Relaxed structures from a DFT study of HexSH adsorbed on bare θ-TaN(0001), ending in Ta

They can include metastable forms and reference structures, such as a clean host or a free molecule. Learned potentials proposed many of the starting structures, and made any amorphous part.

A slab (C6H14N36STa48), relaxed in r2SCAN+rVV10 with the first 36 atoms held:
105
Lattice="10.1499 0 0 -5.0749 8.79 0 0 0 33" pbc="T T F"
Ta 0 0 5
Ta 5.075 0 5
Ta 2.537 1.465 5
Ta 7.612 1.465 5
Ta 0 2.93 5
Ta 5.075 2.93 5
Ta -2.537 4.395 5
Ta 2.537 4.395 5
Ta 0 5.86 5
Ta 5.075 5.86 5
Ta -2.537 7.325 5
Ta 2.537 7.325 5
N 3.383 0 6.44
N 8.458 0 6.44
N 0.846 1.465 6.44
N 5.921 1.465 6.44
N -1.692 2.93 6.44
N 3.383 2.93 6.44
N 0.846 4.395 6.44
N 5.921 4.395 6.44
N -1.692 5.86 6.44
N 3.383 5.86 6.44
N -4.229 7.325 6.44
N 0.846 7.325 6.44
Ta 0 0 7.88
Ta 5.075 0 7.88
Ta 2.537 1.465 7.88
Ta 7.612 1.465 7.88
Ta 0 2.93 7.88
Ta 5.075 2.93 7.88
Ta -2.537 4.395 7.88
Ta 2.537 4.395 7.88
Ta 0 5.86 7.88
Ta 5.075 5.86 7.88
Ta -2.537 7.325 7.88
Ta 2.537 7.325 7.88
N 8.457 -0.001 9.322
N 0.845 1.465 9.321
N 5.919 1.463 9.321
N -1.693 2.931 9.322
N 3.382 2.929 9.322
N 0.845 4.394 9.321
N 5.922 4.395 9.323
N -1.693 5.859 9.326
N 3.384 5.859 9.322
N -4.228 7.324 9.323
N 0.845 7.324 9.321
N -1.693 8.787 9.322
Ta 0.001 0 10.767
Ta 2.536 1.466 10.766
Ta 7.61 1.464 10.766
Ta -0.001 2.931 10.768
Ta 5.076 2.93 10.768
Ta -2.538 4.396 10.776
Ta 2.538 4.395 10.767
Ta -0.003 5.86 10.77
Ta 5.077 5.86 10.768
Ta -2.537 7.324 10.776
Ta 2.538 7.325 10.767
Ta -0.001 8.789 10.768
N 3.385 0.009 12.178
N 8.456 0.001 12.177
N 0.842 1.468 12.176
N 5.917 1.458 12.176
N 3.38 2.927 12.176
N 8.459 2.918 12.179
N 0.85 4.394 12.175
N 5.91 4.395 12.185
N -1.695 5.858 12.197
N 3.391 5.858 12.18
N 0.85 7.324 12.176
N 5.909 7.324 12.185
Ta 10.128 0.016 13.645
Ta 2.533 1.454 13.639
Ta 7.605 1.473 13.641
Ta -0.001 2.933 13.644
Ta 5.052 2.914 13.643
Ta 2.546 4.393 13.648
Ta 0.052 5.855 13.64
Ta 5.058 5.861 13.636
Ta 2.545 7.325 13.646
Ta -0.002 8.782 13.647
Ta 7.598 4.366 13.671
Ta -2.548 7.347 13.668
S -2.688 5.865 15.614
H 0.35 0.669 16.502
H -0.563 5.406 16.549
H 6.391 5.887 16.481
H 8.031 1.173 16.682
H -0.573 3.079 16.765
C -1.453 5.858 16.999
H 7.146 3.512 17.16
H -1.248 6.907 17.218
H 4.516 8.117 17.215
C 9.901 0.364 17.371
C 8.703 1.282 17.547
C -1.068 2.75 17.691
C 7.867 3.624 17.98
H 0.412 0.4 18.242
C -1.972 5.102 18.207
H 8.118 0.969 18.42
H -0.329 2.867 18.494
H -2.865 5.615 18.582
H 7.365 3.241 18.875
H -1.217 5.204 18.997

A slab (C6H14N36STa48), relaxed in r2SCAN+rVV10 with the first 36 atoms held:
105
Lattice="10.1499 0 0 -5.0749 8.79 0 0 0 33" pbc="T T F"
Ta 0 0 5
Ta 5.075 0 5
Ta 2.537 1.465 5
Ta 7.612 1.465 5
Ta 0 2.93 5
Ta 5.075 2.93 5
Ta -2.537 4.395 5
Ta 2.537 4.395 5
Ta 0 5.86 5
Ta 5.075 5.86 5
Ta -2.537 7.325 5
Ta 2.537 7.325 5
N 3.383 0 6.44
N 8.458 0 6.44
N 0.846 1.465 6.44
N 5.921 1.465 6.44
N -1.692 2.93 6.44
N 3.383 2.93 6.44
N 0.846 4.395 6.44
N 5.921 4.395 6.44
N -1.692 5.86 6.44
N 3.383 5.86 6.44
N -4.229 7.325 6.44
N 0.846 7.325 6.44
Ta 0 0 7.88
Ta 5.075 0 7.88
Ta 2.537 1.465 7.88
Ta 7.612 1.465 7.88
Ta 0 2.93 7.88
Ta 5.075 2.93 7.88
Ta -2.537 4.395 7.88
Ta 2.537 4.395 7.88
Ta 0 5.86 7.88
Ta 5.075 5.86 7.88
Ta -2.537 7.325 7.88
Ta 2.537 7.325 7.88
N 8.457 -0.001 9.322
N 0.845 1.465 9.322
N 5.919 1.463 9.322
N -1.693 2.931 9.323
N 3.383 2.929 9.322
N 0.845 4.394 9.322
N 5.922 4.394 9.323
N -1.693 5.859 9.326
N 3.384 5.859 9.322
N -4.227 7.324 9.323
N 0.845 7.324 9.321
N -1.693 8.787 9.322
Ta 0.001 0 10.767
Ta 2.536 1.466 10.766
Ta 7.61 1.464 10.766
Ta -0.001 2.931 10.769
Ta 5.076 2.931 10.768
Ta -2.538 4.396 10.777
Ta 2.539 4.395 10.767
Ta -0.003 5.86 10.769
Ta 5.078 5.86 10.768
Ta -2.538 7.324 10.775
Ta 2.539 7.325 10.767
Ta -0.001 8.789 10.768
N 3.385 0.009 12.178
N 8.455 0 12.177
N 0.842 1.469 12.177
N 5.917 1.459 12.176
N 3.381 2.927 12.177
N 8.46 2.917 12.181
N 0.85 4.393 12.175
N 5.911 4.396 12.185
N -1.694 5.858 12.196
N 3.389 5.858 12.179
N 0.85 7.322 12.175
N 5.912 7.323 12.184
Ta 10.133 0.009 13.638
Ta 2.535 1.452 13.64
Ta 7.605 1.474 13.639
Ta 5.055 2.918 13.643
Ta 2.545 4.394 13.644
Ta 0.055 5.855 13.636
Ta 5.057 5.862 13.637
Ta 2.545 7.324 13.646
Ta 0.001 8.785 13.647
Ta -0.002 2.928 13.653
Ta 7.6 4.364 13.672
Ta -2.542 7.353 13.669
S -2.534 5.856 15.622
H -0.387 2.303 16.441
H -1.462 5.837 16.477
H 5.5 6.349 16.577
H 2.069 1.784 16.691
H -4.585 8.685 16.749
C 6.39 5.889 17.02
H 0.506 3.641 17.179
H 6.175 4.844 17.249
H -2.168 8.221 17.151
C 0.188 2.607 17.328
C 1.375 1.682 17.538
C 0.982 0.218 17.679
C -2.889 8.122 17.973
H -0.502 2.574 18.176
C -3.214 6.649 18.213
H 1.939 1.995 18.426
H 0.235 0.107 18.476
H -2.319 6.128 18.574
H -2.381 8.506 18.864
H 6.196 6.562 19.019

A slab (C6H14N36STa48), relaxed in r2SCAN+rVV10 with the first 36 atoms held:
105
Lattice="10.1499 0 0 -5.0749 8.79 0 0 0 33" pbc="T T F"
Ta 0 0 5
Ta 5.075 0 5
Ta 2.537 1.465 5
Ta 7.612 1.465 5
Ta 0 2.93 5
Ta 5.075 2.93 5
Ta -2.537 4.395 5
Ta 2.537 4.395 5
Ta 0 5.86 5
Ta 5.075 5.86 5
Ta -2.537 7.325 5
Ta 2.537 7.325 5
N 3.383 0 6.44
N 8.458 0 6.44
N 0.846 1.465 6.44
N 5.921 1.465 6.44
N -1.692 2.93 6.44
N 3.383 2.93 6.44
N 0.846 4.395 6.44
N 5.921 4.395 6.44
N -1.692 5.86 6.44
N 3.383 5.86 6.44
N -4.229 7.325 6.44
N 0.846 7.325 6.44
Ta 0 0 7.88
Ta 5.075 0 7.88
Ta 2.537 1.465 7.88
Ta 7.612 1.465 7.88
Ta 0 2.93 7.88
Ta 5.075 2.93 7.88
Ta -2.537 4.395 7.88
Ta 2.537 4.395 7.88
Ta 0 5.86 7.88
Ta 5.075 5.86 7.88
Ta -2.537 7.325 7.88
Ta 2.537 7.325 7.88
N 3.382 0.001 9.323
N 0.848 1.464 9.323
N 5.919 1.466 9.323
N -1.691 2.929 9.322
N 3.383 2.928 9.326
N 0.846 4.394 9.322
N 5.919 4.392 9.323
N -1.692 5.859 9.322
N 3.383 5.859 9.321
N 0.845 7.325 9.322
N 5.92 7.323 9.321
N 3.383 8.789 9.322
Ta 5.074 0.002 10.768
Ta 2.538 1.465 10.777
Ta 7.612 1.465 10.767
Ta 0.002 2.93 10.769
Ta 5.074 2.929 10.776
Ta -2.536 4.393 10.767
Ta 2.539 4.392 10.77
Ta -0.001 5.861 10.766
Ta 5.074 5.858 10.768
Ta -2.537 7.326 10.767
Ta 2.537 7.326 10.767
Ta -5.074 8.788 10.766
N 0.835 1.46 12.181
N 5.925 1.455 12.185
N -1.687 2.928 12.177
N 3.383 2.925 12.197
N 0.843 4.398 12.175
N 5.928 4.401 12.179
N -1.693 5.855 12.176
N 3.38 5.862 12.175
N 0.842 7.329 12.179
N 5.918 7.319 12.174
N -1.686 8.782 12.185
N 3.386 8.787 12.177
Ta 0.012 -0.001 13.64
Ta 7.635 1.453 13.64
Ta 0.001 2.93 13.649
Ta 2.506 4.439 13.639
Ta 7.604 4.386 13.644
Ta -0.007 5.866 13.644
Ta 5.071 5.857 13.645
Ta -2.539 7.302 13.638
Ta 2.534 7.328 13.647
Ta 0.011 8.773 13.634
Ta 2.517 1.444 13.677
Ta 5.103 2.933 13.669
S 3.855 2.125 15.627
H 4.841 0.123 16.462
H 3.355 3.027 16.527
H -2.392 4.69 16.677
H 6.106 6.6 16.744
H -1.631 7.128 16.797
H 1.892 0.271 16.971
C 4.579 1.062 16.965
H 5.502 1.568 17.255
H 6.237 4.216 17.431
C 7.107 4.867 17.541
C -3.443 6.332 17.625
C -2.24 7.265 17.703
C -2.633 8.729 17.861
C 3.623 0.87 18.127
H 3.261 1.857 18.444
H -2.49 4.555 18.432
H 6.062 6.495 18.496
H -1.603 6.965 18.545
H 1.743 0.028 18.7
H 4.207 0.486 18.972

A slab (C6H14N36STa48), relaxed in r2SCAN+rVV10 with the first 36 atoms held:
105
Lattice="10.1499 0 0 -5.0749 8.79 0 0 0 33" pbc="T T F"
Ta 0 0 5
Ta 5.075 0 5
Ta 2.537 1.465 5
Ta 7.612 1.465 5
Ta 0 2.93 5
Ta 5.075 2.93 5
Ta -2.537 4.395 5
Ta 2.537 4.395 5
Ta 0 5.86 5
Ta 5.075 5.86 5
Ta -2.537 7.325 5
Ta 2.537 7.325 5
N 3.383 0 6.44
N 8.458 0 6.44
N 0.846 1.465 6.44
N 5.921 1.465 6.44
N -1.692 2.93 6.44
N 3.383 2.93 6.44
N 0.846 4.395 6.44
N 5.921 4.395 6.44
N -1.692 5.86 6.44
N 3.383 5.86 6.44
N -4.229 7.325 6.44
N 0.846 7.325 6.44
Ta 0 0 7.88
Ta 5.075 0 7.88
Ta 2.537 1.465 7.88
Ta 7.612 1.465 7.88
Ta 0 2.93 7.88
Ta 5.075 2.93 7.88
Ta -2.537 4.395 7.88
Ta 2.537 4.395 7.88
Ta 0 5.86 7.88
Ta 5.075 5.86 7.88
Ta -2.537 7.325 7.88
Ta 2.537 7.325 7.88
N 3.383 -0.001 9.321
N 0.844 1.466 9.322
N 5.92 1.465 9.322
N -1.692 2.93 9.326
N 3.384 2.929 9.321
N 0.844 4.393 9.323
N 5.922 4.393 9.322
N -1.692 5.857 9.323
N 3.382 5.859 9.321
N -4.23 7.325 9.321
N 0.845 7.323 9.322
N 3.383 8.789 9.321
Ta -0.001 0.001 10.768
Ta 2.539 1.466 10.766
Ta 7.614 1.468 10.77
Ta -0.001 2.93 10.777
Ta 5.076 2.929 10.77
Ta -2.537 4.394 10.776
Ta 2.537 4.394 10.767
Ta -0.001 5.857 10.768
Ta 5.075 5.861 10.766
Ta -2.538 7.324 10.766
Ta 2.536 7.324 10.767
Ta -0.001 8.789 10.767
N 3.381 0.002 12.175
N 0.855 1.456 12.179
N 5.917 1.461 12.178
N -1.691 2.931 12.197
N 3.39 2.928 12.178
N 0.849 4.401 12.185
N 5.909 4.396 12.179
N -1.688 5.866 12.184
N 3.386 5.86 12.177
N 0.84 7.316 12.18
N 5.916 7.329 12.175
N 3.381 8.784 12.175
Ta 10.145 0.002 13.646
Ta 7.587 1.415 13.637
Ta 2.528 1.471 13.64
Ta 2.557 4.401 13.639
Ta 0.004 5.869 13.638
Ta 5.084 5.861 13.637
Ta -2.54 7.349 13.639
Ta 2.532 7.314 13.648
Ta -0.004 8.776 13.643
Ta 0.026 2.923 13.673
Ta 5.08 2.928 13.66
Ta 7.59 4.42 13.669
S -1.236 3.735 15.62
H 5.532 2.713 16.217
H 7.649 1.908 16.453
H -0.715 4.635 16.522
H 3.734 0.849 16.677
H 4.346 3.781 16.942
H 6.537 4.845 16.939
C 8.313 2.615 16.966
C 5.221 3.167 17.18
H -0.954 2.07 17.307
H 2.724 1.992 17.554
C 3.57 1.307 17.658
C 6.328 4.08 17.696
C 4.816 2.045 18.127
C 7.626 3.374 18.085
H 5.64 1.329 18.233
H 3.283 0.513 18.351
H -1.82 4.106 18.498
H 5.958 4.616 18.577
H 7.44 2.659 18.893
H 4.648 2.468 19.126

A slab (C6H14N36STa48), relaxed in r2SCAN+rVV10 with the first 36 atoms held:
105
Lattice="10.1499 0 0 -5.0749 8.79 0 0 0 33" pbc="T T F"
Ta 0 0 5
Ta 5.075 0 5
Ta 2.537 1.465 5
Ta 7.612 1.465 5
Ta 0 2.93 5
Ta 5.075 2.93 5
Ta -2.537 4.395 5
Ta 2.537 4.395 5
Ta 0 5.86 5
Ta 5.075 5.86 5
Ta -2.537 7.325 5
Ta 2.537 7.325 5
N 3.383 0 6.44
N 8.458 0 6.44
N 0.846 1.465 6.44
N 5.921 1.465 6.44
N -1.692 2.93 6.44
N 3.383 2.93 6.44
N 0.846 4.395 6.44
N 5.921 4.395 6.44
N -1.692 5.86 6.44
N 3.383 5.86 6.44
N -4.229 7.325 6.44
N 0.846 7.325 6.44
Ta 0 0 7.88
Ta 5.075 0 7.88
Ta 2.537 1.465 7.88
Ta 7.612 1.465 7.88
Ta 0 2.93 7.88
Ta 5.075 2.93 7.88
Ta -2.537 4.395 7.88
Ta 2.537 4.395 7.88
Ta 0 5.86 7.88
Ta 5.075 5.86 7.88
Ta -2.537 7.325 7.88
Ta 2.537 7.325 7.88
N 0.845 1.464 9.322
N 5.92 1.463 9.319
N -1.692 2.932 9.322
N 3.381 2.93 9.321
N 0.844 4.398 9.325
N 5.922 4.397 9.323
N -1.691 5.86 9.331
N 3.385 5.859 9.323
N -4.227 7.322 9.326
N 0.843 7.321 9.325
N -1.694 8.785 9.325
N 3.383 8.788 9.322
Ta 0 -0.001 10.766
Ta 2.535 1.463 10.764
Ta 7.611 1.466 10.759
Ta -0.002 2.934 10.766
Ta 5.075 2.931 10.758
Ta -2.536 4.398 10.774
Ta 2.539 4.396 10.767
Ta -0.001 5.858 10.784
Ta 5.078 5.859 10.771
Ta -2.539 7.321 10.783
Ta 2.537 7.323 10.766
Ta -0.003 8.786 10.766
N 3.38 0.002 12.186
N 8.456 0.002 12.172
N 0.84 1.467 12.172
N 5.923 1.473 12.162
N 3.381 2.926 12.169
N 8.455 2.925 12.181
N 0.853 4.391 12.19
N 5.918 4.39 12.181
N -1.695 5.851 12.221
N 3.388 5.857 12.184
N 0.848 7.321 12.189
N 5.912 7.325 12.193
Ta -0.002 0.004 13.641
Ta 5.107 0.054 13.622
Ta 2.535 1.477 13.638
Ta 7.627 1.452 13.626
Ta 0.019 2.891 13.632
Ta 5.062 2.922 13.613
Ta 2.523 4.387 13.646
Ta 2.54 7.326 13.636
Ta 7.583 4.336 13.68
Ta 0.043 5.838 13.691
Ta 5.037 5.87 13.67
Ta -2.574 7.361 13.682
H -0.775 7.453 14.573
H 7.048 3.658 15.538
S -1.738 5.846 15.586
H 4.941 5.117 15.683
C 7.505 4.41 16.297
H 5.698 6.649 16.324
H 2.953 4.283 16.449
C 5.282 5.679 16.603
H -1.882 3.818 16.805
H 3.446 6.694 16.983
C 6.364 4.811 17.231
C 4.015 5.869 17.43
C 3.12 4.637 17.48
H 5.927 3.877 17.602
H 1.238 5.692 17.581
H 3.625 3.81 17.992
H 1.15 4.02 18.143
C 1.775 4.915 18.132
H 6.789 5.331 18.096
H 4.282 6.188 18.445
H 1.896 5.256 19.164

A slab (C6H14N36STa48), relaxed in r2SCAN+rVV10 with the first 36 atoms held:
105
Lattice="10.1499 0 0 -5.0749 8.79 0 0 0 33" pbc="T T F"
Ta 0 0 5
Ta 5.075 0 5
Ta 2.537 1.465 5
Ta 7.612 1.465 5
Ta 0 2.93 5
Ta 5.075 2.93 5
Ta -2.537 4.395 5
Ta 2.537 4.395 5
Ta 0 5.86 5
Ta 5.075 5.86 5
Ta -2.537 7.325 5
Ta 2.537 7.325 5
N 3.383 0 6.44
N 8.458 0 6.44
N 0.846 1.465 6.44
N 5.921 1.465 6.44
N -1.692 2.93 6.44
N 3.383 2.93 6.44
N 0.846 4.395 6.44
N 5.921 4.395 6.44
N -1.692 5.86 6.44
N 3.383 5.86 6.44
N -4.229 7.325 6.44
N 0.846 7.325 6.44
Ta 0 0 7.88
Ta 5.075 0 7.88
Ta 2.537 1.465 7.88
Ta 7.612 1.465 7.88
Ta 0 2.93 7.88
Ta 5.075 2.93 7.88
Ta -2.537 4.395 7.88
Ta 2.537 4.395 7.88
Ta 0 5.86 7.88
Ta 5.075 5.86 7.88
Ta -2.537 7.325 7.88
Ta 2.537 7.325 7.88
N 3.381 0.001 9.323
N 8.459 -0.001 9.321
N 0.848 1.463 9.324
N 5.919 1.466 9.322
N -1.69 2.929 9.321
N 3.382 2.928 9.329
N 0.847 4.394 9.322
N 5.919 4.391 9.321
N -1.692 5.86 9.321
N 3.381 5.856 9.322
N 0.844 7.326 9.321
N 5.919 7.323 9.322
Ta 5.072 0.004 10.767
Ta 2.537 1.465 10.779
Ta 7.615 1.466 10.764
Ta 0.005 2.929 10.768
Ta 5.074 2.928 10.776
Ta -2.536 4.393 10.764
Ta 2.536 4.393 10.778
Ta 0 5.863 10.764
Ta 5.072 5.856 10.765
Ta -2.54 7.323 10.767
Ta 2.535 7.325 10.763
Ta 5.075 8.786 10.768
N 0.833 1.458 12.183
N 5.933 1.457 12.177
N -1.684 2.931 12.176
N 3.382 2.928 12.211
N 0.834 4.402 12.18
N 5.928 4.398 12.175
N -1.692 5.857 12.182
N 3.381 5.866 12.175
N 0.843 7.332 12.175
N 5.915 7.314 12.182
N -1.69 8.777 12.182
N 3.381 8.788 12.181
Ta 7.625 1.46 13.64
Ta -0.036 2.942 13.639
Ta -2.538 4.406 13.639
Ta -0.011 5.87 13.642
Ta 5.072 5.855 13.631
Ta -2.536 7.313 13.645
Ta 2.545 7.332 13.636
Ta 0.027 8.766 13.637
Ta 5.064 8.784 13.647
Ta 2.51 1.415 13.669
Ta 5.126 2.925 13.659
Ta 2.507 4.443 13.672
H -3.404 8.756 14.722
S 3.374 2.923 15.396
H 4.13 5.537 16.482
H 4.966 7.882 16.68
H 5.681 3.573 16.992
H 6.507 5.947 17.049
H -2.747 8.32 17.148
C 3.655 2.922 17.23
H 3.843 1.873 17.458
C 4.505 5.315 17.492
C 4.81 3.829 17.61
H 2.702 3.231 17.661
C 5.4 7.681 17.67
H 1.299 0.829 17.756
C 5.716 6.195 17.77
C -3.527 8.562 17.877
H 3.683 5.578 18.17
H 4.622 7.943 18.396
H 5.083 3.584 18.644
H 6.124 5.968 18.764
H -3.103 8.423 18.876

A slab (C6H14N36STa48), relaxed in r2SCAN+rVV10 with the first 36 atoms held:
105
Lattice="10.1499 0 0 -5.0749 8.79 0 0 0 33" pbc="T T F"
Ta 0 0 5
Ta 5.075 0 5
Ta 2.537 1.465 5
Ta 7.612 1.465 5
Ta 0 2.93 5
Ta 5.075 2.93 5
Ta -2.537 4.395 5
Ta 2.537 4.395 5
Ta 0 5.86 5
Ta 5.075 5.86 5
Ta -2.537 7.325 5
Ta 2.537 7.325 5
N 3.383 0 6.44
N 8.458 0 6.44
N 0.846 1.465 6.44
N 5.921 1.465 6.44
N -1.692 2.93 6.44
N 3.383 2.93 6.44
N 0.846 4.395 6.44
N 5.921 4.395 6.44
N -1.692 5.86 6.44
N 3.383 5.86 6.44
N -4.229 7.325 6.44
N 0.846 7.325 6.44
Ta 0 0 7.88
Ta 5.075 0 7.88
Ta 2.537 1.465 7.88
Ta 7.612 1.465 7.88
Ta 0 2.93 7.88
Ta 5.075 2.93 7.88
Ta -2.537 4.395 7.88
Ta 2.537 4.395 7.88
Ta 0 5.86 7.88
Ta 5.075 5.86 7.88
Ta -2.537 7.325 7.88
Ta 2.537 7.325 7.88
N 8.456 0.001 9.321
N 0.846 1.464 9.322
N 5.919 1.467 9.324
N 3.385 2.929 9.323
N 8.456 2.931 9.323
N 0.847 4.394 9.322
N 5.92 4.394 9.329
N -1.694 5.857 9.323
N 3.384 5.86 9.322
N 0.844 7.324 9.322
N 5.92 7.322 9.322
N -1.693 8.787 9.322
Ta 10.148 0 10.763
Ta 2.539 1.462 10.765
Ta 7.61 1.468 10.768
Ta 0.003 2.93 10.764
Ta 5.075 2.931 10.779
Ta 2.541 4.395 10.767
Ta 7.611 4.394 10.778
Ta 0 5.857 10.766
Ta 5.074 5.86 10.775
Ta -2.541 7.319 10.768
Ta 2.536 7.328 10.763
Ta -0.003 8.789 10.766
N 8.457 0.004 12.177
N 0.847 1.464 12.178
N 5.922 1.454 12.19
N -1.681 2.921 12.179
N 3.37 2.928 12.184
N 0.853 4.39 12.179
N 5.918 4.397 12.207
N -1.685 5.863 12.182
N 3.368 5.864 12.176
N -4.231 7.335 12.178
N 0.842 7.318 12.179
N -1.7 8.778 12.18
Ta 10.141 0.009 13.645
Ta 7.647 1.444 13.633
Ta 2.526 1.467 13.641
Ta -0.002 2.916 13.64
Ta 2.515 4.39 13.641
Ta 0.005 5.864 13.647
Ta -2.523 7.348 13.643
Ta 2.533 7.317 13.639
Ta -0.011 8.763 13.633
Ta 5.046 2.915 13.662
Ta -2.473 4.394 13.674
Ta 5.036 5.914 13.661
H 5.911 1.433 14.736
S 5.932 4.466 15.392
H 0.069 0.171 16.406
H -3.413 7.038 16.555
H 2.692 8.665 16.933
H 4.33 6.723 17.052
C 5.793 4.368 17.23
H 8.339 1.506 17.284
H 4.731 4.517 17.424
C 4.795 8.77 17.435
H 6.067 3.339 17.468
C 8.435 0.456 17.576
C -3.729 6.84 17.588
H -2.417 5.134 17.711
C 4.973 7.289 17.739
C 6.688 5.377 17.927
H 0.384 0.575 18.074
H -3.084 7.462 18.217
H 8.082 0.354 18.606
H 4.614 7.071 18.755
H 6.541 5.212 19.002

A slab (C6H14N36STa48), relaxed in rev-vdW-DF2 with the first 36 atoms held:
105
Lattice="10.1844 0 0 -5.0922 8.8199 0 0 0 33.1122" pbc="T T F"
Ta 0 0 5.017
Ta 5.092 0 5.017
Ta 2.546 1.47 5.017
Ta 7.638 1.47 5.017
Ta 0 2.94 5.017
Ta 5.092 2.94 5.017
Ta -2.546 4.41 5.017
Ta 2.546 4.41 5.017
Ta 0 5.88 5.017
Ta 5.092 5.88 5.017
Ta -2.546 7.35 5.017
Ta 2.546 7.35 5.017
N 3.394 0 6.462
N 8.487 0 6.462
N 0.849 1.47 6.462
N 5.941 1.47 6.462
N -1.698 2.94 6.462
N 3.395 2.94 6.462
N 0.849 4.41 6.462
N 5.941 4.41 6.462
N -1.698 5.88 6.462
N 3.394 5.88 6.462
N -4.243 7.35 6.462
N 0.849 7.35 6.462
Ta 0 0 7.907
Ta 5.092 0 7.907
Ta 2.546 1.47 7.907
Ta 7.638 1.47 7.907
Ta 0 2.94 7.907
Ta 5.092 2.94 7.907
Ta -2.546 4.41 7.907
Ta 2.546 4.41 7.907
Ta 0 5.88 7.907
Ta 5.092 5.88 7.907
Ta -2.546 7.35 7.907
Ta 2.546 7.35 7.907
N 8.486 -0.001 9.354
N 0.848 1.47 9.353
N 5.94 1.469 9.354
N -1.699 2.942 9.354
N 3.394 2.94 9.354
N 0.848 4.409 9.353
N 5.942 4.41 9.355
N -1.698 5.879 9.358
N 3.395 5.88 9.354
N -4.242 7.349 9.355
N 0.848 7.349 9.353
N -1.699 8.817 9.354
Ta 0.001 0 10.803
Ta 2.545 1.47 10.802
Ta 7.637 1.469 10.803
Ta -0.001 2.941 10.804
Ta 5.093 2.94 10.804
Ta -2.546 4.41 10.812
Ta 2.547 4.41 10.803
Ta -0.003 5.88 10.807
Ta 5.095 5.88 10.805
Ta -2.546 7.349 10.812
Ta 2.547 7.35 10.803
Ta -0.001 8.819 10.804
N 3.396 0.007 12.22
N 8.484 0.001 12.219
N 0.846 1.473 12.218
N 5.938 1.463 12.218
N 3.391 2.937 12.219
N 8.487 2.929 12.221
N 0.853 4.407 12.217
N 5.931 4.409 12.229
N -1.701 5.877 12.24
N 3.402 5.878 12.221
N 5.931 7.348 12.229
N 0.853 7.35 12.218
Ta 10.164 0.013 13.684
Ta 2.541 1.46 13.683
Ta 7.634 1.477 13.684
Ta 0.001 2.943 13.687
Ta 5.071 2.925 13.686
Ta 2.553 4.407 13.69
Ta 7.627 4.38 13.714
Ta 0.048 5.875 13.682
Ta 5.069 5.881 13.678
Ta -2.554 7.372 13.712
Ta 2.554 7.352 13.689
Ta 0.001 8.812 13.689
S -2.712 5.883 15.668
H 6.381 5.908 16.534
H -0.579 5.434 16.63
H 0.52 0.677 16.666
H 8.214 1.092 16.806
H -0.507 3.083 16.853
C -1.487 5.868 17.082
H 7.225 3.454 17.179
H -1.302 6.925 17.321
H 4.763 8.149 17.461
C -0.069 0.395 17.558
C 8.868 1.263 17.684
C -1.008 2.757 17.787
C 7.918 3.59 18.031
C -2.015 5.082 18.272
H 0.591 0.51 18.434
H 8.28 0.95 18.565
H -0.283 2.932 18.604
H -2.943 5.564 18.628
H 7.393 3.186 18.913
H -1.282 5.207 19.091

A slab (C6H14N36STa48), relaxed in vdW-DF2 with the first 36 atoms held:
105
Lattice="10.427 0 0 -5.2135 9.03 0 0 0 33.9009" pbc="T T F"
Ta 0 0 5.136
Ta 5.214 0 5.136
Ta 2.606 1.505 5.136
Ta 7.82 1.505 5.136
Ta 0 3.01 5.136
Ta 5.214 3.01 5.136
Ta -2.606 4.515 5.136
Ta 2.606 4.515 5.136
Ta 0 6.02 5.136
Ta 5.213 6.02 5.136
Ta -2.606 7.525 5.136
Ta 2.606 7.525 5.136
N 3.475 0 6.616
N 8.689 0 6.616
N 0.869 1.505 6.616
N 6.083 1.505 6.616
N -1.738 3.01 6.616
N 3.475 3.01 6.616
N 0.869 4.515 6.616
N 6.083 4.515 6.616
N -1.738 6.02 6.616
N 3.475 6.02 6.616
N -4.345 7.525 6.616
N 0.869 7.525 6.616
Ta 0 0 8.095
Ta 5.214 0 8.095
Ta 2.606 1.505 8.095
Ta 7.82 1.505 8.095
Ta 0 3.01 8.095
Ta 5.214 3.01 8.095
Ta -2.606 4.515 8.095
Ta 2.606 4.515 8.095
Ta 0 6.02 8.095
Ta 5.213 6.02 8.095
Ta -2.606 7.525 8.095
Ta 2.606 7.525 8.095
N 8.688 -0.001 9.575
N 0.868 1.505 9.575
N 6.081 1.503 9.576
N -1.74 3.012 9.577
N 3.475 3.009 9.576
N 0.868 4.514 9.575
N 6.084 4.514 9.578
N -1.739 6.019 9.582
N 3.476 6.019 9.576
N -4.343 7.524 9.577
N 0.868 7.525 9.575
N -1.739 9.027 9.577
Ta 0.001 0 11.061
Ta 2.605 1.505 11.061
Ta 7.818 1.505 11.061
Ta -0.001 3.011 11.062
Ta 5.215 3.009 11.062
Ta -2.607 4.517 11.074
Ta 2.609 4.514 11.059
Ta -0.003 6.02 11.064
Ta 5.218 6.02 11.062
Ta -2.607 7.523 11.073
Ta 2.608 7.526 11.06
Ta -0.002 9.029 11.063
N 3.472 0.003 12.507
N 8.687 0.001 12.5
N 0.865 1.508 12.499
N 6.078 1.498 12.5
N 3.473 3.006 12.5
N 8.685 3.003 12.508
N 0.875 4.513 12.496
N 6.074 4.513 12.513
N -1.743 6.017 12.526
N 3.485 6.018 12.5
N 0.874 7.524 12.498
N 6.074 7.524 12.512
Ta 10.403 0.011 14.013
Ta 2.602 1.489 14.015
Ta 7.817 1.517 14.015
Ta 0.004 3.011 14.018
Ta 5.189 2.997 14.018
Ta 2.614 4.508 14.02
Ta 0.065 6.014 14.007
Ta 5.173 6.02 14.005
Ta 2.614 7.529 14.021
Ta 0.002 9.024 14.023
Ta 7.812 4.48 14.065
Ta -2.617 7.552 14.062
S -2.732 6.022 16.09
H 6.609 6.053 16.947
H -0.55 5.751 17.101
H 1.444 1.273 17.447
H 9.336 1.214 17.467
H -0.02 3.46 17.49
C -1.491 6.079 17.547
H 7.904 3.426 17.651
H -1.419 7.138 17.8
C 0.883 0.923 18.318
H -4.38 8.861 18.262
C -0.529 1.541 18.351
C -0.512 3.083 18.397
C -1.924 3.694 18.53
C -1.942 5.226 18.738
H -2.948 5.546 19.037
H 1.45 1.191 19.215
H 9.353 1.161 19.224
H 0.105 3.414 19.244
H 8.004 3.235 19.391
H -1.287 5.485 19.579
